Relaxed structures: P4/nmm AgLaOS(001) on P21 Te2O5(100)

7 cells of AgLaOS(001) on 3 of Te2O5(100), with [120] along [011]; the film is strained by +1.5% and −4.8% in the plane and +2.3% along its normal. The learned potential PET-MAD placed the film on the substrate, for up to three pairs of terminations. DFT then relaxed up to 6 Å on each side of the interface, with the rest of the substrate held and the rest of the film rigid, and the same atoms of each slab alone.

The interface (28 Ag, 28 La, 148 O, 28 S and 48 Te atoms), relaxed in r2SCAN+rVV10:
280
Lattice="4.6808 7.9026 0 -9.3615 7.9026 0 0 0 53.76" pbc="T T F"
O -2.977 5.208 7.133
O 1.704 5.208 7.133
O -2.977 13.111 7.133
O 0.928 2.917 8.324
O -3.753 10.819 8.324
O 0.927 10.819 8.324
Te -2.884 4.562 8.792
Te 1.797 4.562 8.792
Te -2.884 12.464 8.792
Te 0.091 1.402 9.346
O -6.532 6.149 9.349
O -1.852 6.149 9.349
O 2.829 6.149 9.349
Te -4.59 9.305 9.346
Te 0.091 9.305 9.346
O -7.582 8.504 9.513
O -2.901 8.504 9.513
O 1.78 8.504 9.513
O -1.59 3.527 9.815
O -6.271 11.43 9.815
O -1.591 11.43 9.815
O -4.031 5.089 10.253
O 0.65 5.089 10.253
O -4.031 12.991 10.253
O 0.486 2.457 10.927
Te -6.937 7.148 10.931
Te -2.256 7.148 10.931
Te 2.425 7.148 10.931
O -5.264 8.008 10.887
O -0.583 8.008 10.887
O 4.097 8.008 10.887
O -4.194 10.359 10.927
O 0.486 10.359 10.927
Te -0.515 3.996 11.445
Te -5.196 11.899 11.445
Te -0.515 11.899 11.445
O -6.058 5.565 11.957
O -1.377 5.565 11.957
O -6.058 13.467 11.957
O -1.627 2.798 12.486
O -6.308 10.7 12.486
O -1.627 10.7 12.486
O -3.948 4.26 12.879
O 0.733 4.26 12.879
O -3.948 12.162 12.879
O -8.377 9.383 13.519
O -3.696 9.383 13.519
O 0.985 9.383 13.519
Te -2.845 3.074 13.958
Te -7.526 10.977 13.958
Te -2.845 10.977 13.958
O -1.902 4.661 14.46
Te -4.672 7.883 14.543
Te 0.009 7.883 14.543
O -6.583 12.563 14.46
O -1.902 12.563 14.46
Te -4.672 15.786 14.543
O -7.709 6.994 14.629
O -3.029 6.994 14.629
O 1.652 6.994 14.629
O -1.616 2.071 15.1
O -6.297 9.974 15.1
O -1.616 9.974 15.1
O -3.957 3.552 15.489
O 0.724 3.552 15.489
O -3.957 11.454 15.489
Te -2.331 5.642 16.045
Te 2.35 5.642 16.045
O -5.369 6.532 15.96
O -0.688 6.532 15.96
Te -2.331 13.545 16.045
O -5.369 14.434 15.96
O 0.438 0.962 16.129
O -4.243 8.865 16.129
O 0.438 8.865 16.129
Te -0.505 2.549 16.63
Te -5.186 10.452 16.63
Te -0.505 10.452 16.63
O -1.356 4.142 17.069
O -6.036 12.045 17.069
O -1.356 12.045 17.069
O -1.63 1.407 17.696
O -6.311 9.309 17.696
O -1.63 9.309 17.696
O 0.71 2.811 18.076
O -3.97 10.713 18.076
O 0.71 10.713 18.076
O -8.377 7.978 18.703
O -3.696 7.978 18.703
O 0.985 7.978 18.703
Te -7.526 9.571 19.142
Te -2.845 9.571 19.142
Te 1.836 9.571 19.142
O -1.902 3.255 19.643
O -6.583 11.158 19.643
O -1.902 11.158 19.643
Te -4.672 6.478 19.727
Te 0.009 6.478 19.727
Te -4.672 14.38 19.727
O -3.029 5.588 19.812
O 1.652 5.588 19.812
O -3.029 13.491 19.812
O -6.297 8.568 20.283
O -1.616 8.568 20.283
O 3.064 8.568 20.283
O 0.724 2.146 20.672
O -3.957 10.049 20.672
O 0.724 10.049 20.672
O -5.369 5.126 21.143
O -0.688 5.126 21.143
O -5.369 13.029 21.143
Te -2.331 4.237 21.228
Te 2.349 4.237 21.228
Te -2.331 12.139 21.228
O -4.242 7.459 21.312
O 0.438 7.459 21.312
O -4.243 15.362 21.312
Te -0.505 1.143 21.814
Te -5.186 9.046 21.814
Te -0.505 9.046 21.814
O -1.356 2.736 22.252
O -6.036 10.639 22.252
O -1.356 10.639 22.252
O -6.287 7.897 22.928
O -1.622 7.909 22.886
O 3.061 7.891 22.904
O 0.736 1.438 23.225
O -3.973 9.312 23.281
O 0.719 9.293 23.268
O -3.627 6.576 23.911
O -3.694 14.484 23.892
O 0.967 6.555 23.974
Te -7.554 8.202 24.338
Te -2.814 8.197 24.345
Te 1.844 8.16 24.36
O -1.915 9.836 24.835
O -3.348 11.962 24.818
O -1.868 1.859 24.863
O -3.297 3.988 24.866
Te -4.78 5.167 24.893
O -6.591 9.791 24.85
Te -4.867 13.104 24.894
O 1.385 4.083 24.969
Te -0.141 5.157 25.024
O 3.095 7.152 25.497
O -1.538 7.287 25.495
O -6.351 7.211 25.564
O -8.736 8.705 25.795
O -3.933 8.667 25.908
O 0.756 8.677 25.892
Te -2.579 10.861 26.307
Te -2.564 2.832 26.361
Te -7.161 10.728 26.434
O -5.667 11.893 26.424
O -1.051 11.937 26.39
O -1.002 3.867 26.524
O -4.195 6.028 26.456
O -4.165 13.949 26.473
O 0.343 6.043 26.664
Te 4.227 7.629 27.092
Te -5.197 7.718 27.065
Te -0.574 7.741 27.16
O -5.96 9.465 27.432
O -1.3 9.538 27.453
O -1.534 1.308 27.554
O 3.099 6.583 28.136
O -2.01 6.976 28.095
O -8.501 8.041 28.333
Ag 1.544 8.081 28.977
Ag -0.155 10.771 28.962
Ag -5.986 12.528 29.002
Ag 0.131 2.194 29.247
Ag -1.441 5.113 29.225
Ag -7.157 6.554 29.299
Ag -3.282 8.446 29.252
S -3.311 4.079 30.392
S 0.196 6.657 30.426
S -7.348 11.092 30.426
S -5.266 7.575 30.515
S -4.075 13.065 30.5
S -1.926 9.973 30.639
S 3.246 8.734 30.715
La 2.707 5.932 32.13
La -2.648 7.055 32.14
La -7.991 8.176 32.118
La -4.656 10.44 32.094
La -1.304 12.679 32.112
La -0.65 3.639 32.153
La 0.686 9.311 32.157
O 0.369 1.963 33.395
O -2.309 2.55 33.437
O 1.021 4.79 33.39
O -1.642 5.359 33.368
O -4.31 5.918 33.393
O -6.992 6.482 33.383
O -0.986 8.166 33.419
O -3.655 8.741 33.405
O -6.336 9.302 33.386
O -0.304 11.021 33.441
O -2.985 11.569 33.405
O -5.661 12.115 33.417
O -4.971 14.954 33.403
O 1.696 7.608 33.463
La -3.316 4.228 34.656
La 0.027 6.485 34.656
La -5.322 7.614 34.656
La 3.371 8.743 34.656
La -1.979 9.872 34.656
La -7.328 11.001 34.656
La -3.985 13.259 34.656
S -0.642 3.658 36.222
S 2.701 5.916 36.222
S -2.648 7.045 36.222
S -7.998 8.174 36.222
S 0.695 9.302 36.222
S -4.654 10.431 36.222
S -1.311 12.689 36.222
Ag 0.365 1.973 38.008
Ag -2.312 2.535 37.979
Ag 1.031 4.793 37.979
Ag -1.642 5.359 38.008
Ag -4.318 5.922 37.979
Ag -6.991 6.488 38.008
Ag 1.702 7.617 38.008
Ag -0.975 8.18 37.979
Ag -3.648 8.746 38.008
Ag -6.324 9.309 37.979
Ag -0.304 11.004 38.008
Ag -2.981 11.566 37.979
Ag -5.654 12.133 38.008
Ag -4.987 14.953 37.979
S -3.317 4.223 39.765
S 0.027 6.481 39.765
S -5.323 7.61 39.765
S 3.37 8.739 39.765
S -1.979 9.868 39.765
S -7.329 10.997 39.765
S -3.985 13.255 39.765
La -0.643 3.66 41.338
La 2.7 5.918 41.338
La -2.649 7.047 41.338
La -7.998 8.176 41.338
La 0.694 9.305 41.338
La -4.655 10.434 41.338
La -1.312 12.692 41.338
O 0.361 1.965 42.616
O -2.316 2.53 42.608
O 1.028 4.788 42.608
O -1.645 5.352 42.616
O -4.322 5.917 42.608
O -6.994 6.481 42.616
O 1.699 7.61 42.616
O -0.979 8.175 42.608
O -3.651 8.739 42.616
O -6.328 9.304 42.608
O -0.308 10.997 42.616
O -2.985 11.562 42.608
O -5.657 12.126 42.616
O -4.991 14.949 42.608
La -3.316 4.229 43.851
La 0.028 6.487 43.851
La -5.322 7.616 43.851
La 3.371 8.745 43.851
La -1.978 9.874 43.851
La -7.328 11.003 43.851
La -3.984 13.261 43.851
S -0.646 3.658 45.524
S 2.697 5.915 45.524
S -2.652 7.045 45.524
S -8.002 8.173 45.524
S 0.691 9.302 45.524
S -4.658 10.431 45.524
S -1.315 12.689 45.524
Ag -2.303 2.509 46.746
Ag 1.04 4.766 46.746
Ag -4.309 5.896 46.746
Ag -0.966 8.153 46.746
Ag -6.315 9.282 46.746
Ag -2.972 11.54 46.746
Ag -4.978 14.927 46.746

The strained slab of P4/nmm AgLaOS(001) alone (28 Ag, 28 La, 28 O and 28 S atoms), relaxed in r2SCAN+rVV10:
112
Lattice="4.6808 7.9026 0 -9.3615 7.9026 0 0 0 30.72" pbc="T T F"
Ag 0.659 1.565 6.575
Ag -1.933 5.753 6.589
Ag -7.173 6.858 6.614
Ag -3.407 8.42 6.628
Ag 1.637 7.741 6.73
Ag -0.124 10.795 6.668
Ag -5.678 12.179 6.708
S -0.01 6.464 7.827
S 3.418 8.801 7.845
S -1.959 9.867 7.849
S -3.953 13.325 7.831
S -3.293 4.261 7.876
S -5.29 7.627 7.853
S -7.331 10.958 7.858
La -0.626 3.676 9.479
La 2.718 5.936 9.523
La 0.709 9.326 9.549
La -4.635 10.442 9.505
La -1.295 12.712 9.492
La -2.629 7.059 9.561
La -7.983 8.195 9.559
O 0.373 1.991 10.796
O -2.295 2.548 10.779
O 1.047 4.806 10.766
O -1.622 5.36 10.795
O -4.309 5.932 10.788
O -6.975 6.492 10.793
O 1.716 7.624 10.792
O -0.957 8.193 10.805
O -3.636 8.762 10.799
O -6.304 9.323 10.792
O -0.296 11.021 10.789
O -2.966 11.579 10.764
O -5.638 12.142 10.778
O -4.977 14.963 10.795
La -3.3 4.242 12.05
La 0.043 6.5 12.05
La -5.307 7.629 12.05
La 3.386 8.758 12.05
La -1.963 9.887 12.05
La -7.313 11.016 12.05
La -3.969 13.274 12.05
S -0.627 3.672 13.616
S 2.717 5.93 13.616
S -2.633 7.059 13.616
S -7.982 8.188 13.616
S 0.711 9.317 13.616
S -4.639 10.446 13.616
S -1.296 12.704 13.616
Ag 0.38 1.987 15.401
Ag -2.297 2.549 15.372
Ag 1.047 4.807 15.372
Ag -1.626 5.374 15.401
Ag -4.303 5.936 15.372
Ag -6.976 6.503 15.401
Ag 1.717 7.632 15.401
Ag -0.959 8.194 15.372
Ag -3.632 8.761 15.401
Ag -6.309 9.323 15.372
Ag -0.289 11.019 15.401
Ag -2.965 11.581 15.372
Ag -5.638 12.148 15.401
Ag -4.972 14.968 15.372
S -3.301 4.238 17.159
S 0.042 6.496 17.159
S -5.307 7.625 17.159
S 3.386 8.754 17.159
S -1.964 9.883 17.159
S -7.313 11.012 17.159
S -3.97 13.27 17.159
La -0.628 3.675 18.732
La 2.716 5.933 18.732
La -2.634 7.062 18.732
La -7.983 8.191 18.732
La 0.71 9.32 18.732
La -4.64 10.449 18.732
La -1.296 12.707 18.732
O 0.376 1.98 20.01
O -2.3 2.545 20.001
O 1.043 4.803 20.001
O -1.629 5.367 20.01
O -4.306 5.932 20.001
O -6.979 6.495 20.01
O 1.714 7.624 20.01
O -0.963 8.19 20.001
O -3.636 8.753 20.01
O -6.313 9.318 20.001
O -0.292 11.011 20.01
O -2.969 11.576 20.001
O -5.642 12.14 20.01
O -4.975 14.963 20.001
La -3.3 4.243 21.244
La 0.043 6.501 21.244
La -5.306 7.63 21.244
La 3.387 8.759 21.244
La -1.963 9.888 21.244
La -7.312 11.017 21.244
La -3.969 13.275 21.244
S -0.631 3.672 22.918
S 2.713 5.93 22.918
S -2.637 7.059 22.918
S -7.986 8.188 22.918
S 0.707 9.317 22.918
S -4.643 10.446 22.918
S -1.3 12.704 22.918
Ag -2.288 2.523 24.14
Ag 1.056 4.781 24.14
Ag -4.294 5.91 24.14
Ag -0.95 8.168 24.14
Ag -6.3 9.297 24.14
Ag -2.956 11.555 24.14
Ag -4.963 14.942 24.14

The interface (28 Ag, 28 La, 148 O, 28 S and 48 Te atoms), relaxed in r2SCAN+rVV10:
280
Lattice="4.6808 7.9026 0 -9.3615 7.9026 0 0 0 53.76" pbc="T T F"
O -2.385 4.751 6.774
O 2.295 4.751 6.774
O -2.385 12.654 6.774
O 0.811 2.86 8.037
O -3.87 10.763 8.037
O 0.811 10.763 8.037
Te -2.836 4.409 8.465
Te 1.845 4.409 8.465
Te -2.835 12.311 8.465
O -6.616 6.081 9.007
O -1.935 6.081 9.007
O 2.746 6.081 9.007
Te -0.061 1.364 9.071
Te -4.742 9.267 9.071
Te -0.061 9.267 9.071
O -7.768 8.374 9.176
O -3.087 8.374 9.176
O 1.593 8.374 9.176
O -1.648 3.404 9.601
O -6.329 11.306 9.601
O -1.648 11.306 9.601
O -4.064 5 9.882
O 0.617 5 9.882
O -4.064 12.902 9.882
O 0.459 2.379 10.648
Te -7.077 7.048 10.597
Te -2.396 7.048 10.597
Te 2.284 7.048 10.597
O -5.451 7.997 10.6
O -0.77 7.997 10.6
O 3.911 7.997 10.6
O -4.222 10.282 10.648
O 0.459 10.282 10.648
Te -0.511 3.946 11.157
Te -5.192 11.849 11.157
Te -0.511 11.849 11.157
O -6.063 5.524 11.619
O -1.383 5.524 11.619
O -6.063 13.427 11.619
O -1.602 2.778 12.245
O -6.283 10.681 12.245
O -1.602 10.681 12.245
O -3.925 4.254 12.566
O 0.756 4.254 12.566
O -3.925 12.156 12.566
O -8.377 9.383 13.244
O -3.696 9.383 13.244
O 0.985 9.383 13.244
Te -2.845 3.074 13.682
Te -7.526 10.977 13.682
Te -2.845 10.977 13.682
O -1.902 4.661 14.184
O -6.583 12.563 14.184
O -1.902 12.563 14.184
Te -4.672 7.883 14.268
Te 0.009 7.883 14.268
Te -4.672 15.786 14.268
O -7.709 6.994 14.353
O -3.029 6.994 14.353
O 1.652 6.994 14.353
O -1.616 2.071 14.824
O -6.297 9.974 14.824
O -1.616 9.974 14.824
O -3.957 3.552 15.213
O 0.724 3.552 15.213
O -3.957 11.454 15.213
O -5.369 6.532 15.684
O -0.688 6.532 15.684
O -5.369 14.434 15.684
Te -2.331 5.642 15.769
Te 2.35 5.642 15.769
Te -2.331 13.545 15.769
O 0.438 0.962 15.853
O -4.243 8.865 15.853
O 0.438 8.865 15.853
Te -0.505 2.549 16.355
Te -5.186 10.452 16.355
Te -0.505 10.452 16.355
O -1.356 4.142 16.793
O -6.036 12.045 16.793
O -1.356 12.045 16.793
O -1.63 1.407 17.42
O -6.311 9.309 17.42
O -1.63 9.309 17.42
O 0.71 2.811 17.8
O -3.97 10.713 17.8
O 0.71 10.713 17.8
O -8.377 7.978 18.427
O -3.696 7.978 18.427
O 0.985 7.978 18.427
Te -7.526 9.571 18.866
Te -2.845 9.571 18.866
Te 1.836 9.571 18.866
O -1.902 3.255 19.367
O -6.583 11.158 19.367
O -1.902 11.158 19.367
O -3.029 5.588 19.536
O 1.652 5.588 19.536
Te -4.672 6.478 19.451
Te 0.009 6.478 19.451
O -3.029 13.491 19.536
Te -4.672 14.38 19.451
O -6.297 8.568 20.007
O -1.616 8.568 20.007
O 3.064 8.568 20.007
O 0.724 2.146 20.396
O -3.957 10.049 20.396
O 0.724 10.049 20.396
O -5.369 5.126 20.867
O -0.688 5.126 20.867
O -5.369 13.029 20.867
Te -2.331 4.237 20.953
Te 2.349 4.237 20.953
O -4.242 7.459 21.036
O 0.438 7.459 21.036
Te -2.331 12.139 20.953
O -4.243 15.362 21.036
Te -0.505 1.143 21.538
Te -5.186 9.046 21.538
Te -0.505 9.046 21.538
O -1.356 2.736 21.977
O -6.036 10.639 21.977
O -1.356 10.639 21.977
O -6.298 7.895 22.635
O -1.639 7.893 22.583
O 3.06 7.892 22.633
O 0.709 1.423 23.008
O -3.985 9.317 23.004
O 0.714 9.341 22.971
O 0.959 6.568 23.542
O -3.747 6.58 23.582
O -3.72 14.517 23.609
Te -2.852 8.141 24.038
Te 1.776 8.156 24.042
Te -7.521 8.182 24.071
O -1.92 9.73 24.54
O -1.879 1.774 24.583
O -3.053 4.091 24.585
O 1.634 4.143 24.594
Te -4.688 5.035 24.602
Te -0.009 5.048 24.576
O -6.578 9.747 24.594
O -3.036 12.063 24.619
Te -4.674 12.959 24.588
O -1.642 7.127 25.144
O -6.366 7.15 25.302
O 2.94 7.069 25.26
O 0.65 8.649 25.55
O -3.966 8.642 25.635
O -8.647 8.664 25.67
O -0.707 3.696 25.994
O -0.692 11.579 26.01
O -5.379 11.661 26.028
Te -2.374 2.862 26.092
Te -2.357 10.735 26.113
O -4.258 5.957 26.189
O 0.447 6.006 26.153
Te -7.043 10.801 26.152
O -4.237 13.944 26.178
Te -0.557 7.588 26.725
Te 4.106 7.637 26.662
Te -5.183 7.66 26.764
O -1.453 1.334 27.189
O -1.493 9.234 27.151
O -6.165 9.321 27.191
O -1.756 6.583 27.767
O 0.637 7.777 28.162
O 4.043 6.985 28.353
Ag -2.268 9.22 29.412
Ag -0.511 6.548 29.452
Ag -7.774 10.236 29.511
Ag -5.866 7.396 29.551
Ag 2.531 8.561 29.565
Ag -4.696 13.049 29.553
Ag -3.597 3.876 29.668
S -1.91 5.168 30.726
S -0.718 10.661 30.724
S -0.293 1.588 30.849
S -4.079 8.432 30.828
S -6.239 11.656 30.757
S -2.81 14.03 30.78
S 1.083 7.112 31.047
La -3.528 11.181 32.423
La 0.512 4.398 32.474
La -4.887 5.552 32.466
La 3.855 6.669 32.471
La -1.529 7.803 32.525
La -6.865 8.934 32.486
La 1.822 10.045 32.512
O -1.19 3.282 33.738
O -3.857 3.869 33.721
O -3.202 6.67 33.738
O -5.866 7.237 33.748
O -8.542 7.794 33.744
O 2.825 8.347 33.745
O -5.191 10.06 33.73
O -1.849 12.323 33.715
O -4.516 12.874 33.716
O 1.492 2.705 33.767
O 2.176 5.532 33.75
O -0.52 6.094 33.788
O 0.153 8.943 33.768
O -2.523 9.519 33.752
La -0.181 1.591 35.005
La -2.187 4.978 35.005
La 1.157 7.236 35.005
La -4.193 8.365 35.005
La -0.849 10.623 35.005
La -6.199 11.752 35.005
La -2.855 14.01 35.005
S 0.487 4.408 36.571
S -4.862 5.537 36.571
S 3.83 6.666 36.571
S -1.519 7.795 36.571
S -6.869 8.924 36.571
S 1.824 10.053 36.571
S -3.525 11.182 36.571
Ag -1.183 3.285 38.327
Ag 2.16 5.543 38.327
Ag -3.189 6.672 38.327
Ag -8.538 7.801 38.327
Ag 0.154 8.93 38.327
Ag -5.195 10.059 38.327
Ag -1.852 12.317 38.327
Ag 1.494 2.723 38.356
Ag -3.856 3.852 38.356
Ag -0.512 6.11 38.356
Ag -5.862 7.239 38.356
Ag 2.831 8.368 38.356
Ag -2.518 9.497 38.356
Ag -4.524 12.884 38.356
S -0.181 1.587 40.114
S -2.187 4.974 40.114
S 1.156 7.232 40.114
S -4.193 8.361 40.114
S -0.85 10.619 40.114
S -6.199 11.748 40.114
S -2.856 14.006 40.114
La 0.486 4.411 41.687
La -4.863 5.54 41.687
La 3.83 6.669 41.687
La -1.52 7.798 41.687
La -6.869 8.927 41.687
La 1.824 10.056 41.687
La -3.526 11.185 41.687
O 1.49 2.716 42.965
O -1.187 3.281 42.956
O -3.859 3.845 42.965
O 2.157 5.539 42.956
O -0.516 6.103 42.965
O -3.193 6.668 42.956
O -5.865 7.232 42.965
O -8.542 7.797 42.956
O 2.828 8.36 42.965
O 0.151 8.926 42.956
O -2.522 9.489 42.965
O -5.199 10.055 42.956
O -1.855 12.312 42.956
O -4.528 12.876 42.965
La -0.18 1.593 44.199
La -2.186 4.979 44.199
La 1.157 7.237 44.199
La -4.192 8.366 44.199
La -0.849 10.624 44.199
La -6.198 11.753 44.199
La -2.855 14.011 44.199
S 0.483 4.408 45.873
S -4.867 5.537 45.873
S 3.826 6.666 45.873
S -1.523 7.795 45.873
S -6.873 8.924 45.873
S 1.82 10.053 45.873
S -3.529 11.182 45.873
Ag -1.174 3.259 47.095
Ag 2.169 5.517 47.095
Ag -3.18 6.646 47.095
Ag -8.529 7.775 47.095
Ag 0.163 8.904 47.095
Ag -5.186 10.033 47.095
Ag -1.843 12.291 47.095
